Relaxed structures from a DFT study of the aqueous equilibrium [In(C2H3O2)(H2O)5]²⁺ ⇌ [In(C2H3O2)(OH)(H2O)4]⁺ + H⁺; ligand, in any protonation state: acetate

They can include metastable forms and fragments. Learned potentials proposed many of the starting structures.

A dissolved species (2 C, 13 H, 1 In and 7 O atoms, charge +2, singlet), relaxed in B3LYP-D4 in a continuum of water:
23
pbc="F F F"
In -0.742 -0.2 -0.336
O 1.26 0.431 -0.005
C 1.897 0.429 1.123
C 3.315 0.933 1.058
O 1.397 0.052 2.203
H 3.873 0.367 0.297
H 3.811 0.847 2.032
H 3.304 1.987 0.738
O -0.045 -2.293 -0.629
O -2.832 -0.769 -0.774
O -1.526 1.87 -0.173
O -1.073 -0.581 1.798
O -0.535 -0.011 -2.531
H -0.155 -0.35 2.163
H -0.715 -2.909 -0.975
H 0.313 -2.712 0.175
H -2.937 -1.364 -1.538
H -3.294 -1.2 -0.032
H -0.839 2.559 -0.21
H -2.193 2.118 -0.839
H -1.711 0.021 2.219
H 0.385 -0.005 -2.851
H -0.957 0.779 -2.912

A dissolved species (2 C, 15 H, 1 In and 8 O atoms, charge +2, singlet), relaxed in B3LYP-D4 in a continuum of water:
26
pbc="F F F"
In 0.661 0.104 0.387
O -1.395 0.233 -0.341
C -2.154 -0.71 -0.774
C -3.46 -0.273 -1.389
O -1.855 -1.927 -0.722
H -4.127 -1.128 -1.555
H -3.948 0.476 -0.749
H -3.244 0.21 -2.356
O -0.585 1.159 2.023
O 2.869 -0.291 -0.072
O 1.758 -0.088 2.388
O 0.326 -2.047 0.588
O 1.134 2.194 -0.172
O 0.94 -0.224 -1.935
H -1.404 1.513 1.639
H -0.163 1.898 2.494
H 3.513 0.292 0.366
H 3.026 -0.2 -1.028
H 1.168 -0.24 3.146
H 2.415 -0.804 2.422
H -0.523 -2.184 0.033
H 1.031 -2.599 0.208
H 0.929 2.855 0.513
H 2.06 2.347 -0.43
H 0.512 -1.046 -2.231
H 0.515 0.481 -2.451

A dissolved species (2 C, 11 H, 1 In and 6 O atoms, charge +2, singlet), relaxed in B3LYP-D4 in a continuum of water:
20
pbc="F F F"
In 0.553 0.124 -0.368
O -1.471 -0.79 -0.176
C -1.56 -0.428 1.044
C -2.784 -0.711 1.853
O -0.576 0.209 1.549
H -3.399 -1.487 1.381
H -3.368 0.223 1.916
H -2.502 -0.999 2.875
O 0.964 -0.417 -2.446
O 2.335 1.253 0.21
O 1.704 -1.687 0.183
O -0.194 2.048 -1.176
H 1.032 0.337 -3.061
H 2.49 2.068 -0.302
H -0.172 2.791 -0.547
H 1.793 -1.818 1.144
H 1.763 -0.957 -2.586
H -1.109 2.008 -1.509
H 3.168 0.749 0.182
H 1.332 -2.517 -0.165

A dissolved species (2 C, 13 H, 1 In and 7 O atoms, charge +2, singlet), relaxed in B3LYP-D4 in a continuum of water:
23
pbc="F F F"
In 0.615 -0.354 0.33
O -0.91 1.034 -0.161
C -1.634 1.044 -1.235
C -2.64 2.162 -1.317
O -1.532 0.202 -2.15
H -2.123 3.128 -1.211
H -3.345 2.074 -0.475
H -3.189 2.131 -2.266
O -0.767 -1.562 1.585
O 2.161 0.848 -0.71
O 2.254 -1.756 0.839
O 0.293 -1.501 -1.512
O 1.091 0.761 2.179
H 3.069 0.736 -0.378
H 2.223 -2.611 0.373
H 2.037 0.921 2.344
H -0.482 -2.478 1.748
H -0.034 -2.406 -1.366
H 1.994 1.807 -0.722
H -1.677 -1.619 1.242
H 0.735 0.372 2.997
H -0.468 -0.965 -1.918
H 2.331 -1.968 1.787

A dissolved species (2 C, 13 H, 1 In and 7 O atoms, charge +2, singlet), relaxed in B3LYP-D4 in a continuum of water:
23
pbc="F F F"
In 0.485 0.038 -0.238
O -0.961 -0.515 1.436
C -1.902 0.177 0.93
C -3.254 0.222 1.572
O -1.666 0.8 -0.153
H -3.17 0.111 2.66
H -3.837 -0.63 1.183
H -3.781 1.148 1.311
O -0.18 -1.148 -1.997
O 1.472 1.278 1.316
O 2.526 0.023 -1.234
O 1.384 -1.871 0.592
O 0.523 1.879 -1.546
H 1.583 0.837 2.177
H 0.113 -2.077 -1.99
H 1.855 -2.432 -0.047
H -0.172 2.523 -1.327
H 2.505 -0.147 -2.192
H -1.147 -1.173 -2.107
H 3.185 -0.593 -0.871
H 0.729 -2.446 1.023
H 2.35 1.619 1.071
H 1.358 2.377 -1.57

A dissolved species (2 C, 15 H, 1 In and 8 O atoms, charge +2, singlet), relaxed in B3LYP-D4 in a continuum of water:
26
pbc="F F F"
In 0.085 0.401 0.287
O 0.159 -1.696 -0.408
C -0.754 -1.603 -1.306
C -1.09 -2.805 -2.137
O -1.322 -0.491 -1.469
H -1.184 -3.692 -1.496
H -0.255 -2.986 -2.833
H -2.011 -2.644 -2.711
O -1.944 0.184 1.32
O -1.152 2.272 -0.437
O 0.39 -0.596 2.389
O 0.767 2.084 1.592
O 2.44 -0.064 0.417
O 1.143 1.242 -1.549
H -2.696 0.395 0.742
H 1.475 1.863 2.221
H 2.912 0.295 1.186
H 0.681 1.045 -2.383
H -1.688 2.674 0.268
H 1.252 -1.031 2.494
H -0.271 -1.283 2.576
H -2.058 0.731 2.116
H -0.604 2.995 -0.785
H 2.632 -1.016 0.415
H 1.064 2.878 1.115
H 2.028 0.846 -1.626

A dissolved species (2 C, 13 H, 1 In and 7 O atoms, charge +2, singlet), relaxed in B3LYP-D4 in a continuum of water:
23
pbc="F F F"
In 0.215 -0.108 0.475
O -1.524 0.275 -0.949
C -0.755 0.688 -1.874
C -1.307 1.179 -3.177
O 0.496 0.704 -1.645
H -2.272 0.704 -3.396
H -1.468 2.266 -3.083
H -0.591 1.008 -3.991
O 2.439 -0.311 0.094
O 1.025 -0.58 2.546
O -1.616 -0.277 1.802
O 0.095 -2.267 -0.023
O 0.465 1.978 1.182
H 2.888 -1.035 0.564
H 2.659 -0.423 -0.847
H 1.921 -0.244 2.72
H 1.053 -1.529 2.757
H -1.538 -0.834 2.595
H -2.418 -0.573 1.34
H -0.761 -2.683 0.182
H 0.774 -2.827 0.392
H 0.392 2.639 0.47
H -0.173 2.249 1.865

A dissolved species (2 C, 13 H, 1 In and 7 O atoms, charge +2, singlet), relaxed in B3LYP-D4 in a continuum of water:
23
pbc="F F F"
In 0.413 -0.075 -0.247
O -1.806 -0.569 -0.04
C -1.96 0.259 0.912
C -3.287 0.426 1.586
O -0.943 0.92 1.294
H -3.324 -0.282 2.431
H -4.108 0.186 0.899
H -3.394 1.443 1.985
O -0.016 -1.391 -2.039
O 1.857 0.98 1.153
O 2.388 -0.246 -1.374
O 0.918 -1.86 0.96
O 0.041 1.668 -1.566
H 2.611 1.441 0.746
H 0.747 -1.864 -2.411
H 1.848 -1.918 1.241
H 0.071 2.529 -1.113
H 3.025 -0.857 -0.964
H -0.712 -2.055 -1.903
H 2.863 0.597 -1.48
H 0.711 -2.709 0.532
H 1.419 1.63 1.728
H 0.638 1.745 -2.331

A dissolved species (2 C, 13 H, 1 In and 7 O atoms, charge +2, singlet), relaxed in B3LYP-D4 in a continuum of water:
23
pbc="F F F"
In 0.757 -0.212 -0.218
O -1.235 -0.389 0.491
C -2.007 0.579 0.87
C -3.395 0.166 1.284
O -1.656 1.777 0.9
H -3.326 -0.567 2.103
H -3.987 1.031 1.604
H -3.89 -0.336 0.438
O 0.042 -0.023 -2.317
O 2.847 -0.095 -0.925
O 1.577 -0.708 1.784
O 0.831 -2.388 -0.603
O 0.812 1.946 0.165
H 2.403 -0.25 2.02
H -0.82 0.421 -2.404
H 3.079 -0.727 -1.629
H -0.152 2.094 0.448
H 0.842 -2.635 -1.545
H 0.648 0.445 -2.918
H 3.127 0.782 -1.245
H 0.957 -0.539 2.516
H 1.576 -2.86 -0.191
H 0.97 2.49 -0.626

A dissolved species (2 C, 13 H, 1 In and 7 O atoms, charge +2, singlet), relaxed in B3LYP-D4 in a continuum of water:
23
pbc="F F F"
In -0.738 -0.211 -0.339
O 1.265 0.409 -0.01
C 1.891 0.44 1.123
C 3.312 0.938 1.056
O 1.38 0.095 2.209
H 3.876 0.346 0.32
H 3.797 0.883 2.038
H 3.307 1.981 0.702
O -0.062 -2.307 -0.649
O -2.828 -0.788 -0.768
O -1.519 1.863 -0.182
O -1.081 -0.572 1.798
O -0.555 0.004 -2.535
H -0.17 -0.322 2.167
H -0.772 -2.948 -0.832
H 0.446 -2.677 0.096
H -2.937 -1.375 -1.537
H -3.284 -1.227 -0.027
H -0.83 2.549 -0.227
H -2.188 2.108 -0.846
H -1.733 0.023 2.206
H 0.358 -0.037 -2.871
H -0.935 0.827 -2.892

A dissolved species with 12 outer waters (2 C, 37 H, 1 In and 19 O atoms, charge +2, singlet), relaxed in B3LYP-D4 in a continuum of water:
59
pbc="F F F"
In 0.122 0.659 -0.347
O -2.294 0.319 -2.791
C -1.342 1.047 -3.113
C -1.239 1.63 -4.503
O -0.363 1.363 -2.322
H -2.142 1.421 -5.089
H -1.068 2.715 -4.443
H -0.364 1.189 -5.008
O 2.233 0.311 -1.067
O 0.877 0.09 1.627
O -1.818 1.017 0.598
O -0.284 -1.432 -0.903
O 0.576 2.731 0.189
H 2.349 -0.648 -1.293
H 2.411 0.846 -1.882
H 1.848 -0.088 1.67
H 0.377 -0.65 2.08
H -1.802 0.952 1.591
H -2.55 0.422 0.268
H -0.893 -1.934 -0.296
H 0.556 -1.951 -1.005
H 1.45 3.099 -0.125
H 0.488 2.885 1.172
O 1.38 -3.536 3.275
H 2.035 -3.357 2.558
H 1.135 -4.467 3.165
O 2.158 2.117 -3.066
H 2.405 2.059 -4.001
H 1.184 1.969 -3.015
O 3.555 -0.202 1.37
H 4.191 0.358 1.84
H 3.458 0.174 0.472
O 3.193 -2.907 1.261
H 3.468 -1.968 1.389
H 4.009 -3.429 1.316
O -0.607 -1.727 2.846
H -1.186 -2.083 2.134
H 0.049 -2.441 3.054
O 0.172 2.979 2.829
H -0.292 3.795 3.073
H -0.449 2.252 3.058
O -1.612 0.832 3.277
H -2.411 0.906 3.82
H -1.297 -0.094 3.37
O 2.804 3.703 -0.904
H 3.628 3.376 -0.511
H 2.712 3.214 -1.754
O 2.198 -2.387 -1.22
H 2.606 -2.708 -0.376
H 2.492 -2.984 -1.924
O -3.548 -0.606 -0.552
H -4.512 -0.401 -0.604
H -3.143 -0.348 -1.415
O -6.232 -0.06 -0.694
H -6.505 0.682 -0.131
H -6.782 -0.804 -0.4
O -2.139 -2.53 0.679
H -2.431 -3.438 0.508
H -2.815 -1.932 0.269

A dissolved species with 12 outer waters (2 C, 37 H, 1 In and 19 O atoms, charge +2, singlet), relaxed in B3LYP-D4 in a continuum of water:
59
pbc="F F F"
In 0.733 0.528 -0.132
O 3.001 0.806 -0.651
C 3.362 0.531 0.528
C 4.808 0.449 0.915
O 2.454 0.299 1.394
H 5.062 -0.613 1.069
H 4.972 0.97 1.869
H 5.454 0.865 0.133
O 1.054 -1.647 -0.314
O -1.403 0.056 -0.492
O 0.552 2.733 -0.357
O -0.191 1.137 1.825
O 0.735 0.658 -2.4
H -0.161 0.573 2.64
H 0.486 -2.079 -1.004
H 0.924 -2.167 0.529
H -1.691 -0.386 -1.325
H -1.973 -0.305 0.236
H 1.057 3.043 -1.154
H -0.399 2.972 -0.527
H -1.115 1.486 1.764
H 1.047 -0.137 -2.919
H -0.131 0.957 -2.775
O 1.609 -1.497 -3.708
H 1.459 -1.472 -4.665
H 0.935 -2.122 -3.353
O -1.663 1.687 -3.189
H -1.705 2.29 -3.947
H -1.901 2.223 -2.395
O 2.251 -1.42 3.518
H 1.465 -1.002 3.933
H 2.483 -0.791 2.797
O 1.973 3.164 -2.622
H 1.692 2.24 -2.797
H 1.534 3.695 -3.303
O -3.089 -0.784 1.429
H -2.631 -1.404 2.052
H -3.853 -1.267 1.079
O -0.219 -0.294 4.121
H -0.841 -1.036 3.925
H -0.591 0.186 4.876
O -2.079 3.117 -0.829
H -2.461 2.714 -0.013
H -2.426 4.021 -0.868
O -0.373 -2.761 -2.327
H -0.679 -3.68 -2.308
H -1.15 -2.207 -2.572
O 0.743 -3.016 1.963
H 1.368 -2.534 2.575
H 1.059 -3.932 1.916
O -2.337 -0.929 -2.892
H -3.291 -1.094 -2.858
H -2.227 0.004 -3.196
O -2.799 1.938 1.562
H -3.122 1.009 1.611
H -3.236 2.42 2.281
O -1.648 -2.365 3.092
H -0.838 -2.742 2.663
H -2.05 -3.086 3.599

A dissolved species (2 C, 12 H, 1 In and 7 O atoms, charge +1, singlet), relaxed in B3LYP-D4 in a continuum of water:
22
pbc="F F F"
In 0.725 -0.602 -0.691
O -0.481 0.077 0.947
C -1.23 1.124 1.023
C -1.928 1.324 2.346
O -1.388 1.942 0.09
H -2.606 2.185 2.311
H -2.485 0.413 2.609
H -1.169 1.482 3.129
O 1.99 -1.492 -2.035
O -1.113 -1.785 -1.332
O -0.002 1.118 -1.924
O 2.381 0.635 0.273
O 1.244 -2.251 0.779
H 1.926 -1.038 -2.889
H -1.959 -1.352 -1.125
H -1.144 -1.98 -2.285
H 0.7 1.731 -2.2
H -0.57 1.602 -1.238
H 2.083 1.487 0.635
H 3.114 0.845 -0.33
H 1.286 -3.137 0.381
H 0.628 -2.327 1.528

A dissolved species (2 C, 10 H, 1 In and 6 O atoms, charge +1, singlet), relaxed in B3LYP-D4 in a continuum of water:
19
pbc="F F F"
In 0.608 -0.62 -0.411
O -0.883 0.533 0.789
C -0.857 1.528 -0.012
C -1.674 2.75 0.271
O -0.099 1.458 -1.028
H -1.811 3.349 -0.637
H -2.642 2.471 0.708
H -1.128 3.353 1.016
O -1.161 -1.512 -1.514
O 1.874 -1.425 -1.789
O 0.536 -2.261 1.12
O 2.229 0.373 0.837
H -1.976 -1.577 -0.987
H -1.008 -2.4 -1.878
H 2.78 -1.13 -1.613
H 0.731 -3.144 0.758
H -0.318 -2.346 1.579
H 1.892 0.839 1.622
H 2.909 -0.239 1.167

A dissolved species (2 C, 12 H, 1 In and 7 O atoms, charge +1, singlet), relaxed in B3LYP-D4 in a continuum of water:
22
pbc="F F F"
In 0.236 -0.014 -1.128
O -0.102 -0.443 0.944
C -0.462 0.356 1.891
C -0.627 -0.285 3.246
O -0.667 1.58 1.735
H -1.375 -1.09 3.178
H 0.326 -0.748 3.546
H -0.937 0.45 3.999
O 0.605 0.076 -3.143
O -1.984 -0.465 -1.395
O 2.387 0.398 -0.503
O -0.189 2.15 -0.738
O 0.593 -2.25 -1.238
H 2.658 -0.065 0.308
H -0.448 2.109 0.24
H 1.298 -2.513 -1.854
H 0.686 1.003 -3.415
H -2.36 -0.096 -2.212
H -0.961 2.483 -1.225
H 3.049 0.163 -1.176
H -2.542 -0.131 -0.672
H 0.813 -2.668 -0.388

A dissolved species (2 C, 12 H, 1 In and 7 O atoms, charge +1, singlet), relaxed in B3LYP-D4 in a continuum of water:
22
pbc="F F F"
In 0.606 0.245 0.679
O -0.261 0.779 -1.226
C -1.169 0.17 -1.906
C -1.554 0.82 -3.212
O -1.712 -0.901 -1.545
H -1.817 1.874 -3.037
H -2.391 0.294 -3.687
H -0.681 0.807 -3.884
O 1.42 -0.664 2.6
O 1.711 1.964 0.849
O 2.221 -0.933 -0.405
O -1.222 1.058 1.772
O -0.62 -1.603 0.668
H 1.719 -0.008 3.254
H 0.787 -1.235 3.069
H 2.142 1.999 1.716
H 2.873 -1.345 0.187
H 1.881 -1.656 -0.961
H -1.673 0.415 2.345
H -1.034 1.829 2.335
H -1.13 -1.489 -0.206
H -0.097 -2.419 0.593

A dissolved species (2 C, 14 H, 1 In and 8 O atoms, charge +1, singlet), relaxed in B3LYP-D4 in a continuum of water:
25
pbc="F F F"
In 0.67 0.725 0.199
O -0.539 -0.959 -0.271
C -1.827 -1.066 -0.244
C -2.36 -2.42 -0.646
O -2.601 -0.145 0.086
H -1.958 -3.183 0.037
H -3.456 -2.438 -0.621
H -2.003 -2.666 -1.658
O 1.983 -0.07 -1.651
O -1.208 1.972 0.755
O 0.181 0.386 2.471
O -0.022 1.756 -1.813
O 2.086 2.181 0.467
O 2.101 -0.967 1.11
H 0.442 1.317 -2.546
H -1.356 2.735 0.174
H 2.934 0.058 -1.499
H -0.129 1.184 2.928
H 2.237 2.304 1.416
H 3.02 -0.852 0.818
H 1.877 -1.025 -1.793
H 1.848 -1.852 0.798
H -0.969 1.659 -2.006
H 0.954 0.071 2.967
H -1.908 1.294 0.521

A dissolved species (2 C, 14 H, 1 In and 8 O atoms, charge +1, singlet), relaxed in B3LYP-D4 in a continuum of water:
25
pbc="F F F"
In 0.546 0.698 0.341
O -0.452 -0.982 -0.493
C -1.719 -1.233 -0.539
C -2.086 -2.53 -1.219
O -2.6 -0.486 -0.066
H -1.603 -3.365 -0.688
H -3.173 -2.676 -1.234
H -1.693 -2.525 -2.247
O 2.013 0.348 -1.535
O -1.476 1.626 0.985
O 0.004 -0.08 2.493
O -0.178 1.933 -1.546
O 1.794 2.205 0.949
O 2.102 -0.989 1.03
H -0.332 2.878 -1.38
H -1.705 2.45 0.526
H 2.927 0.605 -1.325
H -0.417 0.589 3.057
H 1.771 2.259 1.916
H 3.016 -0.735 0.822
H 2.066 -0.589 -1.785
H 1.957 -1.82 0.546
H 0.538 1.894 -2.203
H 0.786 -0.391 2.977
H -2.083 0.916 0.616

A dissolved species (2 C, 12 H, 1 In and 7 O atoms, charge +1, singlet), relaxed in B3LYP-D4 in a continuum of water:
22
pbc="F F F"
In 0.069 -0.652 -0.241
O 1.206 0.983 0.944
C 0.289 1.072 1.82
C 0.414 2.046 2.955
O -0.742 0.341 1.698
H 1.459 2.118 3.286
H -0.24 1.766 3.791
H 0.107 3.039 2.586
O -0.855 1.034 -1.401
O -0.283 -1.923 -2.158
O 0.887 -2.36 0.564
O -2.127 -1.372 -0.102
O 1.938 -0.185 -1.544
H 0.957 -2.253 1.525
H 1.795 -0.191 -2.505
H -2.734 -0.726 0.296
H -0.3 1.35 -2.136
H -0.366 -1.399 -2.973
H 0.441 -2.549 -2.326
H -2.531 -1.634 -0.946
H -1.718 0.815 -1.792
H 2.333 0.679 -1.342

A dissolved species (2 C, 14 H, 1 In and 8 O atoms, charge +1, singlet), relaxed in B3LYP-D4 in a continuum of water:
25
pbc="F F F"
In -1.001 -0.009 -0.178
O 0.96 -0.049 0.647
C 2.087 0.241 0.085
C 3.296 0.117 0.979
O 2.206 0.6 -1.105
H 3.361 -0.914 1.36
H 3.173 0.779 1.85
H 4.215 0.375 0.441
O -0.408 -2.095 -1.257
O -0.843 2.342 -0.22
O -2.956 -0.155 -0.771
O -1.6 0.885 1.943
O -1.431 -1.84 1.238
O -0.147 0.645 -2.234
H -0.24 -0.045 -2.911
H -3.126 0.498 -1.466
H -1.035 2.732 -1.089
H -0.877 0.823 2.59
H -1.039 -2.33 -1.957
H -1.055 -1.76 2.13
H 0.826 0.661 -1.98
H -2.348 0.418 2.352
H 0.456 -2.051 -1.7
H -1.459 2.758 0.405
H -1.016 -2.626 0.846

A dissolved species (2 C, 12 H, 1 In and 7 O atoms, charge +1, singlet), relaxed in B3LYP-D4 in a continuum of water:
22
pbc="F F F"
In 0.041 -0.494 0.494
O -1.403 0.995 -0.511
C -0.723 2.01 -0.154
C -1.146 3.392 -0.561
O 0.334 1.826 0.523
H -2.234 3.445 -0.697
H -0.807 4.136 0.171
H -0.667 3.618 -1.529
O -0.822 -0.76 2.344
O 1.17 -0.452 -1.449
O 0.991 -2.618 0.658
O -1.5 -1.833 -0.637
O 2.103 -0.197 1.467
H -1.784 -0.689 2.255
H 2.032 -0.902 -1.419
H 0.681 -0.867 -2.181
H 1.035 -3.118 -0.174
H 0.501 -3.187 1.277
H -1.951 -1.362 -1.357
H -1.144 -2.644 -1.036
H 2.732 -0.921 1.308
H 2.561 0.62 1.209

A dissolved species with 12 outer waters (2 C, 36 H, 1 In and 19 O atoms, charge +1, singlet), relaxed in B3LYP-D4 in a continuum of water:
58
pbc="F F F"
In -0.63 0.423 0.594
O -1.87 1.284 -1.02
C -2.484 0.685 -1.967
C -2.804 1.504 -3.192
O -2.801 -0.535 -1.926
H -3.146 2.508 -2.905
H -3.553 1.007 -3.822
H -1.873 1.624 -3.77
O 0.626 -0.696 2.048
O 0.451 2.221 0.681
O 0.725 -0.377 -0.956
O -1.97 1.07 2.248
O -1.993 -1.309 0.427
H 1.047 -0.126 2.744
H 0.189 -1.464 2.502
H 0.089 2.784 1.382
H 1.694 -0.324 -0.729
H 0.563 -1.313 -1.252
H -2.245 0.289 2.809
H -1.459 1.678 2.852
H -2.385 -1.185 -0.49
H -1.607 -2.221 0.465
O 3.353 -0.141 -0.458
H 3.658 0.214 -1.337
H 3.835 -0.97 -0.319
O 1.396 1.675 -3.577
H 1.118 2.331 -2.883
H 1.367 2.167 -4.411
O 0.293 -2.908 -1.787
H 1.055 -3.321 -2.221
H -0.409 -2.813 -2.488
O 3.003 1.925 1.401
H 2.065 2.085 1.094
H 3.288 1.173 0.839
O 3.93 0.968 -2.845
H 4.283 0.358 -3.51
H 3.025 1.216 -3.171
O -0.64 -2.85 3.041
H -0.687 -3.345 2.189
H -0.192 -3.431 3.674
O -1.676 -2.43 -3.562
H -2.309 -3.152 -3.688
H -2.17 -1.738 -3.063
O 0.672 3.451 -1.655
H 1.369 4.114 -1.542
H 0.581 3.011 -0.758
O 1.852 1.069 3.662
H 2.436 1.388 2.918
H 2.437 0.82 4.393
O -0.39 2.671 3.707
H 0.436 2.142 3.82
H -0.665 2.924 4.601
O -2.622 -1.049 3.763
H -3.498 -1.401 3.543
H -1.989 -1.765 3.526
O -0.884 -3.796 0.476
H -0.374 -3.616 -0.354
H -1.514 -4.499 0.258

A dissolved species with 12 outer waters (2 C, 36 H, 1 In and 19 O atoms, charge +1, singlet), relaxed in B3LYP-D4 in a continuum of water:
58
pbc="F F F"
In -0.577 0.101 -0.125
O -1.781 1.915 -0.243
C -1.406 3.143 -0.085
C -2.496 4.173 -0.267
O -0.24 3.469 0.197
H -3.322 3.961 0.429
H -2.116 5.188 -0.099
H -2.902 4.092 -1.288
O -1.55 -0.63 1.57
O 0.728 0.892 -1.758
O 0.406 -1.819 -0.735
O -2.084 -0.679 -1.65
O 1.094 0.635 1.23
H -2.462 -0.911 1.363
H 1.562 0.355 -1.781
H 0.278 0.744 -2.634
H 1.373 -1.71 -0.898
H 0.228 -2.637 -0.203
H -2.942 -0.203 -1.524
H -2.28 -1.638 -1.425
H 1.553 -0.188 1.552
H 1.804 1.27 0.942
O -0.477 -3.925 0.671
H -0.43 -3.577 1.598
H -0.074 -4.807 0.683
O 4.715 0.143 0.069
H 4.789 -0.294 0.95
H 4.235 0.983 0.25
O 2.811 -0.88 -1.515
H 3.552 -0.567 -0.923
H 3.234 -1.253 -2.302
O -0.31 -2.445 2.908
H -0.846 -1.709 2.442
H -0.678 -2.556 3.796
O -2.751 -3.11 -0.783
H -2.003 -3.458 -0.249
H -3.359 -2.69 -0.136
O 2.14 -1.694 2.089
H 1.313 -2.027 2.525
H 2.228 -2.229 1.285
O -0.814 0.349 -3.889
H -0.468 -0.31 -4.51
H -1.376 -0.157 -3.26
O 4.782 -1.093 2.572
H 3.826 -1.326 2.58
H 4.89 -0.443 3.284
O 2.009 3.956 -1.3
H 1.127 3.826 -0.884
H 1.955 3.487 -2.147
O -4.186 0.831 -0.8
H -4.815 1.351 -1.322
H -3.445 1.438 -0.553
O -4.253 -1.407 0.828
H -5.011 -1.492 1.424
H -4.414 -0.597 0.293
O 3.099 2.324 0.576
H 2.799 2.941 -0.143
H 3.338 2.891 1.324

A dissolved species with 12 outer waters (2 C, 38 H, 1 In and 20 O atoms, charge +1, singlet), relaxed in B3LYP-D4 in a continuum of water:
61
pbc="F F F"
In 0.894 0.267 0.254
O 0.308 2.285 0.71
C -0.09 3.226 -0.068
C -0.69 4.428 0.62
O -0.027 3.175 -1.319
H -1.68 4.141 1.011
H -0.07 4.724 1.479
H -0.808 5.267 -0.076
O 1.537 0.606 2.548
O 1.555 -1.683 -0.146
O 3.143 0.917 0.311
O -0.988 0.151 -1.007
O -0.676 -0.641 1.66
O 1.436 1.008 -1.948
H 2.441 0.249 2.725
H 1.603 1.564 2.68
H 2.278 -1.647 -0.79
H 3.637 0.407 0.99
H 3.628 0.801 -0.542
H -1.868 0.465 -0.677
H -1.153 -0.651 -1.55
H -0.277 -1.12 2.435
H -1.303 -1.305 1.249
H 0.929 1.862 -1.921
H 0.988 0.446 -2.637
O 4.121 0.706 -2.245
H 3.169 0.926 -2.377
H 4.61 1.489 -2.54
O 0.298 -0.487 -3.9
H 0.934 -1.1 -4.299
H -0.413 -1.058 -3.531
O -3.954 -1.388 -1.198
H -4.897 -1.582 -1.301
H -3.892 -0.445 -0.915
O -2.496 1.371 2.283
H -3.11 1.027 2.948
H -1.823 0.661 2.162
O -0.239 -3.514 -0.804
H 0.484 -2.859 -0.568
H 0.177 -4.386 -0.865
O -1.63 -2.028 -2.625
H -2.539 -1.914 -2.272
H -1.192 -2.699 -2.051
O 2.516 -2.799 2.041
H 2.808 -3.705 1.864
H 2.159 -2.436 1.172
O -2.306 -2.549 0.742
H -1.638 -3.04 0.212
H -2.948 -2.202 0.083
O 0.362 -2.202 3.618
H 1.177 -2.492 3.138
H 0.684 -1.724 4.396
O 3.984 -0.578 2.478
H 3.632 -1.5 2.4
H 4.716 -0.601 3.112
O -3.398 1.149 -0.298
H -3.185 1.344 0.647
H -3.265 1.977 -0.817
O -2.808 3.309 -1.939
H -1.829 3.321 -1.894
H -3.015 3.067 -2.854
